Relaxed structures from a DFT study of Cu on Ga's site at the Ga core of the 90° Shockley partial in GaAs (F-43m)

They can include metastable forms and reference structures, such as a clean host or a free molecule. Learned potentials proposed many of the starting structures, and made any amorphous part.

The defect in the dipole's cell (As288CuGa287, charge +2), relaxed in r2SCAN:
576
Lattice="19.6274 -19.6999 0.0151 21.968 19.6999 -0.0305 0 0 16.0337" pbc="T T T"
As 20.448 -16.818 0.016
Ga 22.731 -15.974 0.013
As 15.684 -13.538 0.017
As 22.626 -13.523 0.014
Ga 18.002 -12.71 0.017
Ga 24.904 -12.661 0.01
As 10.982 -10.267 0.024
As 17.97 -10.251 0.013
As 24.88 -10.221 0.008
Ga 13.314 -9.428 0.01
Ga 20.287 -9.43 0.01
Ga 27.181 -9.413 0
As 20.322 -6.972 0.007
As 27.202 -6.97 0.004
Ga 15.698 -6.15 0.007
Ga 29.508 -6.185 0.02
Ga 8.657 -6.084 0.017
Ga 22.638 -6.145 0.005
As 36.242 -3.79 -0.01
As 15.805 -3.691 0.007
As 22.754 -3.686 0
As 29.566 -3.73 0.012
As 8.645 -3.592 0.009
Ga 3.836 -2.879 0.012
Ga 18.163 -2.876 0.003
Ga 25.074 -2.854 -0.006
As 3.464 -0.425 0.046
As 18.445 -0.426 0.024
Ga 1.115 0.426 0.011
Ga 20.791 0.422 0
As 35.452 2.822 0.006
As 21.104 2.868 -0.003
Ga 16.518 3.67 -0.012
Ga 23.446 3.711 -0.006
Ga 37.764 3.706 -0.007
As 16.648 6.126 0
As 30.597 6.098 0.032
As 23.569 6.166 -0.002
Ga 32.937 6.944 0.002
Ga 18.956 6.956 -0.005
Ga 25.905 6.981 0.003
As 12.143 9.44 -0.01
As 19.005 9.412 0.002
As 25.957 9.448 0
Ga 14.439 10.223 0.027
Ga 21.307 10.249 -0.006
Ga 28.289 10.274 0.012
As 21.285 12.709 -0.009
As 28.294 12.753 -0.005
Ga 16.7 13.47 -0.008
Ga 23.591 13.534 -0.012
As 23.495 15.994 -0.02
Ga 18.866 16.8 -0.018
Ga 8.228 0.615 0.125
Ga 30.58 3.614 0.085
As 14.414 12.659 0.07
Ga 31.88 -3.009 0.217
As 32.44 -0.621 0.726
Cu 10.451 0.655 1.643
As 34.736 -0.616 1.743
As 12.216 -3.601 1.948
As 28.784 -0.469 1.946
Ga 24.295 0.431 1.931
As 10.848 2.946 1.936
As 16.995 -16.819 2.016
Ga 19.296 -15.981 2.02
As 19.175 -13.532 2.018
As 26.05 -13.475 2.011
Ga 14.472 -12.756 2.021
Ga 21.475 -12.704 2.016
As 14.468 -10.275 2.017
As 21.441 -10.252 2.011
As 28.306 -10.227 2.005
Ga 30.619 -9.487 2.004
Ga 9.815 -9.417 2.03
Ga 16.8 -9.44 2.019
Ga 23.739 -9.42 2.013
As 30.61 -7.064 2.01
As 16.839 -6.971 2.021
As 23.769 -6.971 2.006
As 9.834 -6.924 2.022
Ga 19.174 -6.154 2.012
Ga 26.072 -6.159 2.004
Ga 12.175 -6.083 1.984
As 5.056 -3.679 2.021
As 19.29 -3.694 2.014
As 26.163 -3.705 1.997
Ga 35.116 -3.034 2.01
Ga 7.398 -2.865 2.035
Ga 21.627 -2.859 1.999
Ga 28.469 -2.925 2.013
Ga 14.611 -2.844 1.987
As 7.044 -0.389 2.034
As 14.828 -0.387 1.96
As 21.931 -0.41 1.982
Ga 17.244 0.411 1.986
Ga 39.296 0.431 1.975
Ga 4.611 0.453 2.01
As 17.627 2.849 1.992
As 4.254 2.894 2.006
As 24.611 2.874 1.985
Ga 34.157 3.566 2.011
Ga 19.959 3.686 1.991
Ga 26.992 3.668 1.996
Ga 6.498 3.794 1.977
Ga 13.111 3.763 1.978
As 20.093 6.141 1.999
As 27.076 6.136 2
As 34.101 6.065 1.998
As 13.235 6.197 1.994
Ga 29.427 6.932 2.041
Ga 8.706 7.048 1.973
Ga 15.539 6.965 2.005
Ga 22.41 6.979 1.998
As 15.572 9.406 2.023
As 22.464 9.438 2
As 29.459 9.42 2.016
Ga 17.864 10.231 2.006
Ga 24.783 10.263 2
As 17.838 12.682 2.007
As 24.771 12.727 1.994
Ga 20.125 13.519 1.996
Ga 27.093 13.553 1.997
As 20.024 15.975 1.985
Ga 22.306 16.814 1.982
As 21.995 19.273 1.987
Ga 32.898 -6.293 2.117
As 31.705 2.771 2.139
As 32.861 -3.864 2.242
Ga 31.031 0.398 2.451
As 11.275 -0.31 3.72
As 38.098 -0.432 3.918
Ga 27.633 0.408 3.899
Ga 35.708 0.413 3.882
Ga 9.901 3.871 3.93
As 20.456 -16.823 4.022
Ga 22.736 -15.978 4.028
As 15.68 -13.55 4.02
As 22.622 -13.533 4.023
Ga 18 -12.721 4.019
Ga 24.903 -12.695 4.024
As 10.98 -10.279 4.03
As 17.973 -10.263 4.016
As 24.866 -10.255 4.018
Ga 27.158 -9.451 4.01
Ga 13.306 -9.415 4.016
Ga 20.289 -9.438 4.015
As 20.327 -6.982 4.009
As 27.158 -7.023 4.01
As 13.329 -6.928 4.003
Ga 29.471 -6.321 4.014
Ga 8.66 -6.077 4.031
Ga 15.676 -6.116 4.017
Ga 22.638 -6.148 4.007
As 29.462 -3.909 4.002
As 36.251 -3.767 4.032
As 22.752 -3.694 3.998
As 8.674 -3.575 4.033
As 15.755 -3.643 4.021
Ga 3.821 -2.888 4.017
Ga 18.13 -2.855 4.006
Ga 25.067 -2.868 3.996
Ga 11.087 -2.758 3.988
As 3.509 -0.423 4.012
As 18.373 -0.403 4.009
As 25.328 -0.417 3.966
Ga 1.164 0.426 3.997
Ga 13.75 0.447 3.998
Ga 20.768 0.422 3.984
As 28.135 2.829 4.022
As 14.209 2.881 3.969
As 21.101 2.866 3.988
As 35.423 2.854 3.998
As 7.609 3.055 4.031
Ga 16.532 3.681 4
Ga 23.448 3.698 3.986
Ga 37.762 3.694 3.982
As 16.652 6.136 4.009
As 23.57 6.158 3.996
As 9.826 6.283 3.997
Ga 32.937 6.929 4.011
Ga 12.133 7.029 3.998
Ga 18.96 6.958 4.004
Ga 25.906 6.975 4
As 19.006 9.411 4.006
As 25.957 9.444 4.001
As 12.13 9.454 4.009
Ga 14.442 10.2 4.036
Ga 21.307 10.248 4.004
Ga 28.289 10.271 4.013
As 21.283 12.706 4
As 28.295 12.754 4.002
Ga 16.698 13.483 4.018
Ga 23.587 13.529 3.996
As 23.486 15.988 3.987
Ga 18.868 16.816 3.982
Ga 7.669 0.665 4.086
Ga 30.563 3.606 4.134
As 30.589 6.09 4.074
As 14.43 12.628 4.079
Ga 31.673 -3.036 4.245
As 31.151 -0.633 4.773
As 28.843 -0.615 5.759
As 34.792 -0.48 5.931
Ga 39.276 0.419 5.93
Ga 10.82 0.635 5.854
As 16.973 -16.829 6.018
Ga 19.282 -15.996 6.024
As 19.165 -13.543 6.025
As 26.045 -13.482 6.041
Ga 14.511 -12.717 6.025
Ga 21.467 -12.716 6.028
As 14.488 -10.251 6.014
As 21.433 -10.262 6.022
As 28.304 -10.221 6.02
Ga 30.615 -9.468 6.033
Ga 9.814 -9.425 6.036
Ga 16.816 -9.43 6.015
Ga 23.73 -9.43 6.019
As 16.854 -6.968 6.003
As 23.755 -6.983 6.015
As 30.609 -7.041 6.04
As 9.825 -6.935 6.037
Ga 26.057 -6.185 6.014
Ga 12.169 -6.091 6.019
Ga 19.184 -6.15 6.007
As 5.02 -3.704 6.025
As 19.302 -3.693 5.992
As 26.123 -3.742 6.009
As 12.212 -3.6 6.015
Ga 28.425 -3.018 5.986
Ga 7.342 -2.886 6.014
Ga 21.636 -2.858 5.997
Ga 35.092 -2.943 6.02
Ga 14.608 -2.787 6.043
As 21.924 -0.409 5.977
Ga 4.56 0.438 6.031
Ga 17.223 0.425 6.029
Ga 24.259 0.442 5.976
As 4.242 2.887 6.023
As 17.654 2.862 6.001
As 24.589 2.883 5.998
As 10.94 3.035 5.984
Ga 19.981 3.688 5.995
Ga 26.954 3.694 5.997
Ga 34.238 3.682 6.042
Ga 13.259 3.784 6.006
As 20.104 6.147 6.005
As 34.155 6.143 6.015
As 13.255 6.213 6.002
As 27.061 6.153 6.012
Ga 15.561 6.982 6.022
Ga 22.42 6.975 6.002
Ga 8.696 7.053 6.007
As 15.579 9.418 6.04
As 22.465 9.434 6.007
As 29.45 9.433 6.026
Ga 17.876 10.23 6.012
Ga 24.783 10.252 6.006
As 17.852 12.675 6.011
As 24.76 12.715 6.002
Ga 20.131 13.532 6.003
Ga 27.078 13.531 6.004
As 20.029 15.99 5.99
Ga 22.314 16.824 5.991
As 22.014 19.284 5.966
Ga 32.907 -6.282 6.093
As 6.92 -0.417 6.095
As 14.786 -0.321 6.114
Ga 6.485 3.784 6.07
Ga 29.409 6.957 6.05
As 32.876 -3.849 6.173
As 31.907 2.822 6.153
Ga 32.559 0.443 6.46
As 10.19 -0.456 7.889
As 25.471 -0.408 7.924
Ga 27.874 0.423 7.892
Ga 35.952 0.389 7.886
As 20.443 -16.827 8.031
Ga 22.723 -15.986 8.044
As 15.686 -13.543 8.031
As 22.624 -13.532 8.032
Ga 18.005 -12.715 8.032
Ga 24.899 -12.665 8.036
As 10.98 -10.27 8.044
As 17.973 -10.256 8.023
As 24.878 -10.222 8.025
Ga 13.315 -9.438 8.02
Ga 20.288 -9.431 8.024
Ga 27.175 -9.404 8.02
As 13.357 -6.964 7.997
As 20.324 -6.972 8.016
As 27.199 -6.962 8.022
Ga 8.601 -6.153 8.043
Ga 29.508 -6.186 8.036
Ga 15.701 -6.148 8.007
Ga 22.638 -6.14 8.016
As 36.247 -3.787 8.008
As 15.822 -3.687 7.986
As 22.755 -3.681 8.006
As 29.566 -3.73 8.029
Ga 3.836 -2.873 8.043
Ga 10.854 -2.873 7.959
Ga 18.179 -2.866 7.999
Ga 25.073 -2.85 8.005
As 18.482 -0.419 7.963
As 38.259 -0.434 7.973
Ga 1.164 0.422 8.024
Ga 20.813 0.426 7.971
As 35.454 2.821 8.023
As 7.638 2.927 8.039
As 21.114 2.873 8.002
As 28.167 2.859 7.98
As 14.358 3.016 8.023
Ga 23.45 3.709 8.003
Ga 37.768 3.702 8.009
Ga 9.874 3.836 8.024
Ga 16.641 3.766 8.018
As 30.594 6.097 8.049
As 16.708 6.198 8.024
As 23.568 6.163 8.012
As 9.839 6.256 7.997
Ga 32.935 6.942 8.02
Ga 12.143 7.016 8.012
Ga 19.003 7 8.015
Ga 25.901 6.971 8.018
As 12.137 9.439 8.012
As 19.027 9.446 8.02
As 25.943 9.432 8.017
Ga 14.438 10.223 8.047
Ga 28.27 10.244 8.031
Ga 21.325 10.27 8.012
As 21.294 12.725 8.009
As 28.251 12.712 8.019
Ga 16.702 13.472 8.01
Ga 23.598 13.544 8.009
As 23.499 16.002 8
Ga 18.872 16.801 8
As 8.522 -3.688 8.051
As 3.535 -0.411 8.076
Ga 7.928 0.479 8.141
Ga 30.577 3.613 8.102
As 14.414 12.659 8.088
Ga 31.88 -3.01 8.234
Ga 13.861 0.636 8.265
As 32.439 -0.621 8.745
Ga 11.679 0.643 9.437
As 34.737 -0.615 9.759
As 12.268 -3.605 9.901
Ga 24.3 0.434 9.939
As 16.998 -16.821 10.034
Ga 19.299 -15.986 10.041
As 19.175 -13.534 10.035
As 26.044 -13.487 10.024
Ga 14.474 -12.762 10.035
Ga 21.475 -12.707 10.036
As 14.473 -10.283 10.026
As 21.439 -10.253 10.028
As 28.301 -10.221 10.017
Ga 30.615 -9.483 10.024
Ga 16.804 -9.446 10.027
Ga 23.735 -9.415 10.027
As 30.609 -7.06 10.027
As 16.847 -6.978 10.019
As 23.764 -6.964 10.022
As 9.838 -6.917 10.041
Ga 19.179 -6.153 10.02
Ga 12.19 -6.09 9.975
Ga 26.067 -6.149 10.02
As 19.304 -3.692 10.012
As 26.157 -3.696 10.013
Ga 35.117 -3.034 10.027
Ga 21.637 -2.853 10.008
Ga 28.465 -2.922 10.028
Ga 14.702 -2.825 9.981
As 28.774 -0.466 9.961
As 15.219 -0.41 10.008
As 21.941 -0.403 9.977
Ga 17.501 0.417 10.014
Ga 39.324 0.431 9.993
As 4.24 2.875 10.029
As 17.708 2.873 10.017
As 24.612 2.878 10.001
As 10.975 2.958 9.975
Ga 34.157 3.565 10.027
Ga 20.011 3.705 10.016
Ga 26.991 3.67 10.014
Ga 6.479 3.775 10.018
Ga 13.219 3.847 10
As 27.076 6.138 10.018
As 34.101 6.063 10.015
As 20.123 6.159 10.018
As 13.274 6.261 10.028
Ga 15.58 7.003 10.03
Ga 22.431 6.991 10.019
Ga 8.691 7.055 9.989
As 15.588 9.435 10.045
As 22.474 9.449 10.019
As 29.461 9.422 10.035
Ga 17.88 10.252 10.026
Ga 24.789 10.27 10.021
As 17.847 12.698 10.026
As 24.773 12.733 10.017
Ga 20.135 13.532 10.017
Ga 27.091 13.561 10.026
As 20.034 15.986 10.005
Ga 22.317 16.822 10.006
As 22.038 19.284 10.011
Ga 9.818 -9.411 10.052
Ga 32.898 -6.291 10.135
As 5.048 -3.674 10.054
Ga 7.365 -2.806 10.092
Ga 4.678 0.434 10.102
Ga 29.428 6.934 10.06
As 31.702 2.771 10.155
As 32.862 -3.862 10.26
As 7.057 -0.344 10.251
Ga 31.024 0.399 10.466
As 11.818 -0.383 11.681
Ga 11.21 -2.774 11.946
As 38.105 -0.429 11.928
Ga 27.624 0.409 11.919
Ga 35.712 0.415 11.894
As 20.455 -16.824 12.047
As 15.68 -13.548 12.038
As 22.622 -13.536 12.041
Ga 18.001 -12.718 12.036
Ga 24.901 -12.691 12.033
As 10.984 -10.278 12.048
As 17.972 -10.259 12.032
As 24.862 -10.25 12.029
Ga 13.313 -9.423 12.023
Ga 20.288 -9.434 12.031
Ga 27.152 -9.44 12.02
As 20.323 -6.976 12.026
As 27.154 -7.014 12.023
As 13.345 -6.942 11.997
Ga 29.468 -6.317 12.03
Ga 15.695 -6.141 12.022
Ga 22.635 -6.143 12.025
Ga 8.687 -6.017 12.049
As 29.459 -3.905 12.017
As 15.807 -3.677 12.012
As 22.747 -3.687 12.018
Ga 18.175 -2.862 12.019
Ga 25.062 -2.863 12.016
As 25.316 -0.41 11.989
Ga 1.196 0.428 12.044
Ga 14.106 0.394 12
Ga 20.86 0.424 12.025
As 28.132 2.83 12.042
As 14.279 2.873 11.976
As 21.129 2.875 12.022
As 35.424 2.855 12.014
As 7.581 2.994 12.023
Ga 16.57 3.694 12.01
Ga 23.466 3.707 12.014
Ga 37.764 3.696 12
Ga 9.836 3.856 11.974
As 16.679 6.146 12.028
As 23.583 6.168 12.019
As 9.839 6.277 11.975
Ga 32.937 6.93 12.029
Ga 12.134 7.047 12.022
Ga 18.979 6.969 12.02
Ga 25.917 6.987 12.021
As 19.017 9.421 12.025
As 12.131 9.468 12.029
As 25.969 9.458 12.021
Ga 21.316 10.257 12.023
Ga 28.302 10.293 12.031
As 21.29 12.714 12.021
As 28.32 12.782 12.021
Ga 16.7 13.488 12.037
Ga 23.594 13.539 12.02
As 23.494 15.997 12.013
Ga 18.87 16.819 12
Ga 22.736 -15.986 12.051
As 36.253 -3.763 12.05
As 8.726 -3.501 12.054
Ga 3.827 -2.869 12.053
As 3.545 -0.407 12.093
As 18.517 -0.417 12.058
As 30.59 6.092 12.093
Ga 14.445 10.208 12.057
As 14.432 12.634 12.098
Ga 30.561 3.606 12.151
Ga 31.67 -3.034 12.262
Ga 8.153 0.617 12.322
As 31.145 -0.632 12.788
Ga 10.41 0.644 13.35
As 28.838 -0.615 13.777
As 34.79 -0.478 13.942
Ga 39.266 0.422 13.945
As 16.972 -16.825 14.039
Ga 19.281 -15.99 14.044
As 19.164 -13.537 14.044
As 26.047 -13.466 14.047
Ga 14.511 -12.711 14.043
Ga 21.467 -12.711 14.042
As 21.431 -10.258 14.039
As 14.487 -10.244 14.034
As 28.304 -10.211 14.021
Ga 16.816 -9.429 14.036
Ga 23.729 -9.429 14.035
As 16.852 -6.968 14.03
As 23.752 -6.981 14.032
As 9.846 -6.917 14.044
Ga 19.183 -6.151 14.032
Ga 26.056 -6.185 14.033
Ga 12.2 -6.11 14.015
As 5.063 -3.675 14.042
As 19.303 -3.694 14.029
As 26.12 -3.742 14.028
As 12.281 -3.638 13.998
Ga 28.422 -3.018 14.004
Ga 14.668 -2.856 14.03
Ga 21.638 -2.858 14.028
Ga 35.091 -2.941 14.036
As 21.939 -0.41 14.043
Ga 24.27 0.443 14.02
As 4.254 2.889 14.046
As 17.655 2.859 14.026
As 24.596 2.886 14.027
As 10.902 2.991 13.955
Ga 13.188 3.749 13.959
Ga 19.983 3.692 14.024
Ga 26.959 3.698 14.02
Ga 6.492 3.803 14.018
As 20.106 6.147 14.027
As 34.156 6.144 14.031
As 13.25 6.189 14.005
As 27.067 6.159 14.032
Ga 15.549 6.969 14.029
Ga 22.423 6.98 14.024
Ga 8.699 7.063 13.983
As 22.472 9.439 14.026
As 29.458 9.444 14.042
Ga 17.872 10.224 14.029
Ga 24.791 10.264 14.025
As 17.85 12.67 14.029
As 24.778 12.728 14.021
Ga 20.128 13.529 14.021
Ga 27.099 13.56 14.021
As 20.025 15.987 14.009
Ga 22.308 16.823 14.01
As 21.995 19.283 13.981
Ga 30.614 -9.459 14.05
Ga 9.819 -9.411 14.051
As 30.608 -7.034 14.057
Ga 32.907 -6.278 14.111
Ga 7.383 -2.794 14.06
As 14.981 -0.409 14.099
Ga 4.624 0.444 14.131
Ga 17.351 0.415 14.058
Ga 34.239 3.683 14.057
Ga 29.413 6.965 14.069
As 15.577 9.408 14.057
As 32.875 -3.846 14.189
As 6.978 -0.355 14.239
As 31.907 2.823 14.169
Ga 32.557 0.443 14.473
As 11.069 -0.31 15.643
Ga 27.882 0.422 15.914
Ga 35.944 0.389 15.9
As 13.351 -6.953 16.03
Ga 11.025 -2.764 15.951
As 25.482 -0.413 15.956
As 38.247 -0.436 15.985
Ga 13.641 0.48 15.982
As 14.18 2.893 16.005
As 28.172 2.858 16
As 7.645 2.999 16.018
Ga 9.876 3.903 15.987
As 9.838 6.306 15.984
Ga 12.148 7.018 16.012
